Relaxed structures from a DFT study of these cases:
- interstitial N in Mo5Si3 (I4/mcm)
- off-center N on Si's site in Mo5Si3 (I4/mcm)
- off-center N on Mo's site in Mo5Si3 (I4/mcm)

They can include metastable forms and reference structures, such as a clean host or a free molecule. Learned potentials proposed many of the starting structures, and made any amorphous part.

A periodic cell (Mo119NSi72), relaxed in r2SCAN:
192
Lattice="-9.6414 9.6414 0 -9.6414 -9.6414 0 0 9.6414 14.6871" pbc="T T T"
Mo -10.382 -7.478 0
Si -8.012 -6.427 0
Mo -12.301 -5.561 0
Mo -6.945 -4.085 0
Si -11.253 -3.202 0
Mo -13.723 -2.671 0
Mo -4.06 -2.675 0
Mo -8.889 -2.179 0
Si -16.078 -1.608 0
Si -6.431 -1.619 0
Mo -11.8 -0.729 0
Mo -2.156 -0.719 0
Mo -17.133 0.735 0
Mo -7.507 0.741 0
Si -3.21 1.613 0
Si -12.86 1.657 0
Mo -10.366 2.204 0
Mo -15.171 2.67 0
Mo -5.548 2.661 0
Si -7.981 3.217 0
N -11.119 3.967 0
Mo -6.977 5.578 0
Si -11.31 6.407 0
Mo -8.925 7.475 0
Mo -9.639 -4.822 1.222
Mo -14.465 0 1.222
Si -9.638 -0.018 1.228
Mo -4.829 0.004 1.222
Si -14.341 4.782 1.203
Mo -9.646 4.801 1.231
Si -4.823 4.819 1.224
Si -9.639 9.644 1.223
Mo -12.304 -4.078 2.445
Si -8.02 -3.209 2.436
Mo -5.548 -2.682 2.435
Mo -10.381 -2.162 2.447
Si -12.846 -1.604 2.443
Si -3.206 -1.605 2.437
Mo -11.803 0.769 2.413
Si -16.083 1.608 2.436
Si -6.447 1.618 2.444
Mo -18.538 2.162 2.441
Mo -8.925 2.152 2.436
Si -1.612 3.211 2.446
Mo -16.604 4.092 2.435
Mo -5.559 6.98 2.447
Mo -10.377 7.484 2.444
Mo -7.485 -0.745 2.451
Mo -2.157 0.744 2.451
Mo -13.74 2.661 2.469
Mo -4.083 2.662 2.452
Mo -6.984 4.092 2.45
Mo -12.314 5.573 2.528
Si -8.029 6.435 2.452
Mo -7.486 8.895 2.454
Si -11.284 3.216 2.636
Mo -9.636 -4.82 3.668
Mo -14.461 -0.003 3.672
Si -9.65 -0.001 3.671
Mo -4.824 0.003 3.67
Si -14.467 4.822 3.673
Mo -9.629 4.826 3.686
Si -4.822 4.823 3.671
Si -9.644 9.644 3.67
Si -11.252 -3.207 4.891
Mo -8.897 -2.159 4.891
Si -6.428 -1.617 4.88
Mo -11.803 -0.739 4.896
Mo -7.487 0.739 4.894
Si -12.845 1.61 4.902
Si -3.21 1.614 4.896
Mo -10.373 2.148 4.914
Mo -15.205 2.656 4.901
Mo -5.566 2.663 4.891
Si -17.667 3.208 4.884
Si -8.029 3.208 4.901
Mo -12.32 4.077 4.946
Mo -2.662 4.082 4.89
Mo -16.621 5.561 4.894
Mo -6.978 5.564 4.903
Si -11.256 6.432 4.889
Mo -13.714 6.981 4.906
Mo -4.078 6.982 4.895
Mo -8.907 7.487 4.902
Si -6.434 8.028 4.896
Mo -11.805 8.901 4.896
Mo -7.482 10.379 4.891
Mo -10.381 11.803 4.892
Mo -9.64 -4.822 6.112
Mo -14.463 0.001 6.119
Si -9.639 -0.007 6.122
Mo -4.827 0 6.119
Si -14.473 4.823 6.127
Mo -9.642 4.825 6.129
Si -4.821 4.821 6.116
Si -9.642 9.641 6.118
Si -8.03 -3.207 7.337
Mo -10.384 -2.159 7.338
Si -12.851 -1.609 7.343
Mo -7.481 -0.74 7.342
Mo -11.801 0.739 7.348
Si -6.434 1.612 7.346
Mo -4.083 2.661 7.333
Si -1.613 3.207 7.332
Mo -16.624 4.078 7.343
Mo -6.983 4.078 7.344
Mo -2.662 5.568 7.335
Si -8.03 6.435 7.35
Mo -15.204 6.981 7.347
Mo -5.563 6.981 7.341
Mo -10.384 7.483 7.35
Si -12.851 8.033 7.344
Mo -7.481 8.901 7.345
Mo -11.801 10.38 7.339
Si -6.434 11.254 7.341
Mo -8.897 11.8 7.333
Mo -8.897 2.158 7.354
Mo -13.725 2.661 7.354
Si -11.254 3.207 7.355
Mo -12.304 5.568 7.352
Si -9.642 0 8.569
Si -14.463 4.821 8.572
Mo -9.64 4.82 8.575
Si -4.832 4.823 8.56
Mo -14.463 9.642 8.568
Si -9.639 9.634 8.565
Mo -4.827 9.641 8.569
Mo -9.642 14.467 8.558
Mo -2.678 4.077 9.741
Mo -8.907 -2.155 9.786
Mo -11.805 -0.74 9.791
Mo -7.482 0.738 9.797
Si -12.851 1.614 9.791
Mo -10.381 2.161 9.795
Mo -15.207 2.663 9.796
Mo -5.564 2.656 9.786
Si -8.026 3.208 9.803
Mo -12.304 4.082 9.797
Mo -16.619 5.564 9.784
Mo -6.98 5.561 9.793
Si -11.252 6.434 9.796
Si -1.614 6.432 9.798
Mo -13.72 6.982 9.792
Mo -4.073 6.981 9.781
Mo -8.897 7.483 9.797
Si -16.075 8.028 9.791
Si -6.428 8.025 9.807
Mo -11.803 8.903 9.791
Mo -7.487 10.381 9.794
Si -12.845 11.252 9.785
Mo -10.373 11.79 9.773
Si -8.029 12.85 9.786
Si -9.644 0.003 11.017
Si -14.464 4.823 11.016
Mo -9.636 4.821 11.02
Si -4.826 4.822 11.014
Mo -14.461 9.639 11.015
Si -9.65 9.64 11.016
Mo -4.824 9.644 11.017
Mo -9.629 14.468 11.001
Si -11.284 12.857 12.051
Mo -11.798 0.744 12.236
Mo -8.897 2.162 12.246
Mo -13.724 2.662 12.236
Si -11.253 3.211 12.241
Mo -12.304 5.564 12.242
Mo -2.673 5.573 12.159
Si -17.67 6.435 12.235
Mo -15.2 6.98 12.24
Mo -10.381 7.48 12.24
Mo -0.736 7.484 12.243
Si -12.846 8.037 12.244
Mo -17.127 8.895 12.234
Mo -7.485 8.897 12.236
Si -6.447 11.259 12.243
Mo -13.74 12.302 12.218
Mo -6.984 13.733 12.237
Si -6.441 1.608 12.251
Mo -6.962 4.092 12.252
Si -8.02 6.432 12.252
Mo -5.548 6.959 12.252
Si -3.206 8.036 12.25
Mo -11.803 10.411 12.274
Mo -8.925 11.793 12.251
Si -9.639 0.003 13.464
Si -14.464 4.819 13.463
Mo -9.639 4.82 13.465
Si -4.7 4.782 13.484
Mo -14.465 9.642 13.465
Si -9.638 9.624 13.459
Mo -4.829 9.646 13.465
Mo -9.646 14.442 13.456

A periodic cell (Mo119NSi72), relaxed in r2SCAN:
192
Lattice="-9.6414 9.6414 0 -9.6414 -9.6414 0 0 9.6414 14.6871" pbc="T T T"
Mo -10.38 -7.49 0
Si -8.021 -6.428 0
Mo -12.296 -5.57 0
Mo -6.961 -4.077 0
Si -11.257 -3.192 0
Mo -13.721 -2.663 0
Mo -4.067 -2.676 0
Mo -8.904 -2.148 0
Si -16.095 -1.616 0
Si -6.442 -1.615 0
Mo -2.158 -0.77 0
Mo -11.805 -0.705 0
Mo -17.141 0.726 0
Mo -7.51 0.748 0
Si -3.201 1.591 0
Si -12.861 1.682 0
Mo -10.417 2.323 0
Mo -15.186 2.671 0
Mo -5.542 2.667 0
Si -7.975 3.205 0
N -11.125 4.254 0
Mo -6.966 5.56 0
Si -11.384 6.171 0
Mo -8.985 7.443 0
Mo -9.643 -4.816 1.221
Mo -14.467 0.006 1.22
Si -9.659 0.036 1.218
Mo -4.834 0.001 1.221
Si -14.36 4.79 1.207
Si -4.813 4.821 1.225
Si -9.647 9.626 1.222
Mo -9.563 4.806 1.258
Mo -12.298 -4.077 2.444
Si -8.027 -3.202 2.429
Mo -5.556 -2.678 2.437
Mo -10.381 -2.146 2.441
Si -12.844 -1.601 2.442
Si -3.215 -1.608 2.44
Mo -7.496 -0.737 2.448
Mo -2.156 0.733 2.444
Mo -11.814 0.774 2.429
Si -16.083 1.611 2.438
Si -6.44 1.615 2.445
Mo -18.54 2.157 2.442
Mo -8.908 2.165 2.445
Mo -4.076 2.658 2.449
Si -1.608 3.206 2.443
Mo -16.613 4.093 2.432
Mo -5.549 6.981 2.446
Mo -10.394 7.455 2.433
Mo -7.488 8.899 2.449
Mo -13.736 2.674 2.465
Mo -6.963 4.085 2.465
Si -8.01 6.444 2.476
Si -11.272 3.217 2.627
Mo -12.328 5.572 2.566
Mo -9.638 -4.817 3.664
Mo -14.464 -0.003 3.67
Si -9.652 0.006 3.668
Mo -4.826 0.002 3.671
Si -14.481 4.821 3.679
Mo -9.629 4.825 3.694
Si -4.81 4.823 3.672
Si -9.647 9.633 3.666
Si -11.253 -3.205 4.887
Mo -8.9 -2.155 4.889
Si -6.431 -1.616 4.879
Mo -11.803 -0.737 4.896
Mo -7.487 0.739 4.895
Si -12.85 1.608 4.905
Si -3.21 1.61 4.893
Mo -10.376 2.151 4.916
Mo -15.207 2.654 4.898
Mo -5.564 2.662 4.894
Si -17.67 3.207 4.88
Si -8.029 3.209 4.908
Mo -2.659 4.078 4.888
Mo -16.626 5.562 4.893
Mo -6.972 5.562 4.904
Si -11.258 6.431 4.905
Mo -13.718 6.979 4.909
Mo -4.078 6.983 4.895
Mo -8.911 7.483 4.9
Si -6.437 8.027 4.892
Mo -11.806 8.899 4.895
Mo -7.485 10.377 4.888
Mo -10.382 11.799 4.887
Mo -12.318 4.069 4.951
Mo -9.641 -4.822 6.107
Mo -14.465 -0.001 6.118
Si -9.64 -0.004 6.122
Mo -4.828 -0.001 6.119
Si -14.475 4.822 6.128
Mo -9.641 4.825 6.137
Si -4.818 4.82 6.116
Si -9.643 9.64 6.117
Si -8.031 -3.207 7.334
Mo -10.383 -2.157 7.334
Mo -7.483 -0.74 7.343
Mo -11.802 0.738 7.349
Si -6.435 1.612 7.348
Mo -4.084 2.66 7.333
Si -1.613 3.205 7.328
Mo -16.624 4.079 7.34
Mo -6.983 4.079 7.347
Mo -2.662 5.567 7.333
Mo -15.207 6.981 7.347
Mo -5.565 6.981 7.34
Si -12.852 8.032 7.346
Si -3.211 8.032 7.341
Mo -7.483 8.901 7.344
Mo -11.802 10.379 7.338
Si -6.435 11.253 7.339
Mo -8.898 11.799 7.33
Mo -8.898 2.157 7.357
Mo -13.725 2.66 7.354
Si -11.255 3.205 7.359
Mo -12.303 5.567 7.354
Si -8.031 6.435 7.353
Mo -10.383 7.484 7.353
Mo -9.641 14.467 8.55
Si -9.643 -0.001 8.57
Si -14.46 4.82 8.571
Mo -9.641 4.819 8.58
Si -4.833 4.822 8.559
Mo -14.465 9.64 8.569
Si -9.64 9.637 8.565
Mo -4.828 9.64 8.568
Mo -2.677 4.069 9.736
Mo -8.911 -2.158 9.787
Mo -11.806 -0.742 9.792
Mo -7.485 0.736 9.799
Si -12.852 1.61 9.794
Mo -10.382 2.157 9.8
Mo -15.205 2.662 9.793
Mo -5.565 2.654 9.789
Si -8.028 3.207 9.807
Mo -12.301 4.078 9.799
Mo -16.614 5.562 9.783
Mo -6.985 5.562 9.794
Si -11.253 6.436 9.8
Si -1.616 6.431 9.782
Mo -13.719 6.983 9.792
Mo -4.076 6.979 9.778
Mo -8.9 7.486 9.798
Si -16.078 8.027 9.795
Si -6.431 8.025 9.808
Mo -11.803 8.904 9.791
Mo -7.487 10.381 9.792
Si -12.85 11.25 9.782
Mo -10.376 11.793 9.771
Si -8.029 12.85 9.779
Si -9.647 -0.008 11.021
Si -14.452 4.823 11.015
Mo -9.638 4.825 11.023
Si -4.839 4.821 11.008
Mo -14.464 9.639 11.017
Si -9.652 9.648 11.019
Mo -4.826 9.643 11.016
Mo -9.629 14.467 10.993
Mo -2.686 5.572 12.121
Si -11.272 12.859 12.06
Mo -11.798 0.733 12.244
Si -6.442 1.611 12.249
Mo -8.898 2.157 12.246
Mo -13.717 2.658 12.238
Si -11.25 3.206 12.244
Mo -12.298 5.564 12.243
Si -17.651 6.444 12.211
Mo -15.191 6.981 12.241
Mo -5.556 6.963 12.25
Mo -10.381 7.495 12.246
Si -12.844 8.04 12.245
Si -3.215 8.034 12.247
Mo -17.13 8.899 12.238
Mo -7.496 8.904 12.239
Si -6.44 11.256 12.242
Mo -8.908 11.806 12.242
Mo -13.736 12.315 12.222
Mo -6.963 13.727 12.222
Mo -6.972 4.093 12.255
Si -8.027 6.439 12.258
Mo -0.753 7.455 12.254
Mo -11.814 10.415 12.258
Mo -9.563 14.448 13.429
Si -9.647 -0.015 13.465
Si -14.454 4.821 13.462
Mo -9.643 4.825 13.466
Si -4.719 4.79 13.48
Mo -14.467 9.647 13.467
Mo -4.834 9.642 13.466
Si -9.659 9.677 13.469

A periodic cell (Mo119NSi72), relaxed in r2SCAN:
192
Lattice="-9.6414 9.6414 0 -9.6414 -9.6414 0 0 9.6414 14.6871" pbc="T T T"
Mo -10.384 -7.478 0.013
Si -8.034 -6.434 0.012
Mo -12.299 -5.564 0.013
Mo -6.982 -4.083 0.008
Si -11.255 -3.213 0.012
Mo -4.08 -2.664 0.002
Mo -8.903 -2.162 0.008
Si -6.436 -1.615 0.006
Mo -11.804 -0.747 0
Mo -2.162 -0.742 0
Mo -7.485 0.741 0.002
Si -3.209 1.612 0.009
Mo -15.21 2.658 0
Mo -5.563 2.659 0
Mo -6.977 5.558 0.002
Mo -8.904 7.486 0.002
Mo -9.645 4.817 1.119
Mo -14.471 -0.009 1.223
Si -9.647 0 1.223
Mo -4.822 -0.001 1.228
Si -14.462 4.816 1.223
Si -4.819 4.818 1.228
Si -9.644 9.643 1.228
Mo -9.641 -4.82 1.253
Si -12.851 -1.614 2.448
Mo -11.804 0.742 2.445
Si -16.076 1.611 2.448
Si -6.433 1.614 2.444
Mo -8.905 2.162 2.431
Mo -13.72 2.658 2.445
Si -11.246 3.216 2.407
Mo -6.985 4.08 2.438
Mo -12.3 5.557 2.431
Si -8.036 6.426 2.406
Mo -5.564 6.977 2.45
Mo -10.382 7.477 2.438
Si -12.848 8.029 2.444
Mo -7.485 8.898 2.45
Mo -12.3 -4.08 2.463
Si -8.033 -3.212 2.468
Mo -5.564 -2.665 2.451
Mo -10.383 -2.162 2.46
Mo -7.486 -0.743 2.451
Mo -2.157 0.745 2.457
Mo -18.543 2.162 2.463
Mo -4.075 2.663 2.457
Si -1.605 3.216 2.473
Mo -16.624 4.079 2.46
Mo -9.637 4.825 3.628
Mo -9.637 -4.816 3.732
Mo -14.464 -0.001 3.67
Si -9.643 0.001 3.669
Mo -4.821 0 3.673
Si -14.461 4.819 3.669
Si -4.82 4.821 3.676
Si -9.641 9.642 3.676
Si -11.245 -3.217 4.933
Mo -8.903 -2.157 4.91
Si -6.433 -1.612 4.9
Mo -11.8 -0.746 4.899
Mo -7.482 0.746 4.889
Si -12.85 1.612 4.884
Si -3.208 1.613 4.907
Mo -10.382 2.164 4.877
Mo -15.208 2.662 4.899
Mo -5.561 2.666 4.897
Si -17.679 3.217 4.933
Si -8.03 3.214 4.879
Mo -12.298 4.08 4.877
Mo -2.654 4.078 4.911
Mo -16.619 5.559 4.91
Mo -6.978 5.564 4.886
Si -11.248 6.432 4.879
Mo -13.716 6.98 4.889
Mo -4.073 6.98 4.899
Mo -8.898 7.484 4.886
Si -6.431 8.031 4.894
Mo -11.796 8.901 4.897
Mo -7.482 10.389 4.899
Mo -10.384 11.808 4.911
Mo -14.461 0.001 6.119
Si -9.641 0.008 6.112
Mo -4.819 0.002 6.121
Si -14.454 4.821 6.112
Mo -9.638 4.824 6.093
Si -4.808 4.822 6.125
Si -9.64 9.654 6.125
Mo -9.642 -4.821 6.228
Mo -7.486 -0.747 7.336
Mo -11.802 0.752 7.331
Si -6.434 1.614 7.342
Mo -8.896 2.175 7.327
Mo -13.71 2.661 7.331
Si -11.246 3.216 7.325
Mo -6.975 4.086 7.335
Mo -12.288 5.566 7.327
Si -8.03 6.432 7.33
Mo -15.21 6.977 7.336
Mo -5.562 6.978 7.337
Mo -10.376 7.487 7.335
Si -12.849 8.029 7.342
Mo -7.484 8.9 7.337
Mo -10.378 -2.141 7.357
Mo -4.067 2.664 7.354
Mo -16.603 4.084 7.357
Mo -2.654 5.564 7.371
Si -17.692 6.412 7.384
Si -3.207 8.032 7.357
Mo -11.798 10.395 7.354
Si -6.43 11.255 7.357
Mo -8.898 11.809 7.371
Si -11.224 12.879 7.429
Si -9.661 0.058 8.543
Si -14.404 4.801 8.543
Mo -9.638 4.824 8.559
Si -4.828 4.822 8.569
Mo -14.465 9.639 8.562
Si -9.64 9.634 8.569
Mo -4.822 9.64 8.568
Mo -9.608 14.495 8.876
Mo -8.961 -2.087 9.726
Mo -16.549 5.501 9.726
Mo -11.806 -0.74 9.794
Mo -7.5 0.733 9.783
Si -12.85 1.612 9.785
Mo -10.387 2.174 9.791
Mo -15.202 2.656 9.794
Mo -5.561 2.659 9.795
Si -8.029 3.207 9.787
Mo -12.288 4.075 9.791
Mo -2.672 4.086 9.798
Mo -6.985 5.564 9.789
Si -11.255 6.433 9.787
Mo -13.729 6.962 9.783
Mo -4.09 6.977 9.792
Mo -8.899 7.477 9.789
Si -16.084 8.019 9.781
Si -6.435 8.027 9.788
Mo -11.803 8.901 9.795
Mo -7.485 10.372 9.792
Si -12.858 11.245 9.811
Mo -10.376 11.79 9.798
Si -1.645 6.414 9.948
Si -8.048 12.817 9.948
N -8.75 15.353 10.565
Si -9.655 0.015 11.011
Si -14.447 4.807 11.011
Mo -9.638 4.824 11.016
Si -4.838 4.816 11.02
Mo -14.475 9.628 11.01
Si -9.646 9.625 11.02
Mo -4.822 9.64 11.017
Si -11.207 12.897 12.073
Mo -11.803 0.754 12.244
Si -6.443 1.595 12.234
Mo -8.897 2.16 12.242
Mo -13.708 2.659 12.244
Si -11.245 3.217 12.248
Mo -6.986 4.073 12.243
Mo -12.302 5.565 12.242
Si -8.031 6.431 12.246
Mo -15.259 6.946 12.225
Mo -5.564 6.973 12.244
Mo -10.389 7.476 12.243
Si -12.867 8.019 12.234
Si -3.229 8.038 12.232
Mo -17.157 8.845 12.225
Mo -7.489 8.899 12.244
Mo -11.806 10.395 12.24
Si -6.424 11.233 12.232
Mo -13.708 12.298 12.24
Si -8.115 15.988 12.169
Mo -2.669 5.554 12.255
Mo -0.784 7.539 12.3
Mo -8.908 11.793 12.255
Mo -6.923 13.678 12.3
Mo -9.662 14.442 13.298
Si -9.639 0.019 13.472
Si -14.443 4.823 13.472
Mo -9.641 4.821 13.476
Si -4.832 4.812 13.466
Mo -14.478 9.625 13.453
Si -9.65 9.63 13.466
Mo -4.823 9.639 13.469
Si -8.048 12.853 14.647
Si -11.25 16.056 14.647
Mo -13.729 6.977 14.685
Si -16.083 8.02 14.676
Mo -17.127 10.374 14.685
Si -12.869 11.235 14.673
Mo -10.409 11.792 14.672
Mo -12.311 13.695 14.672
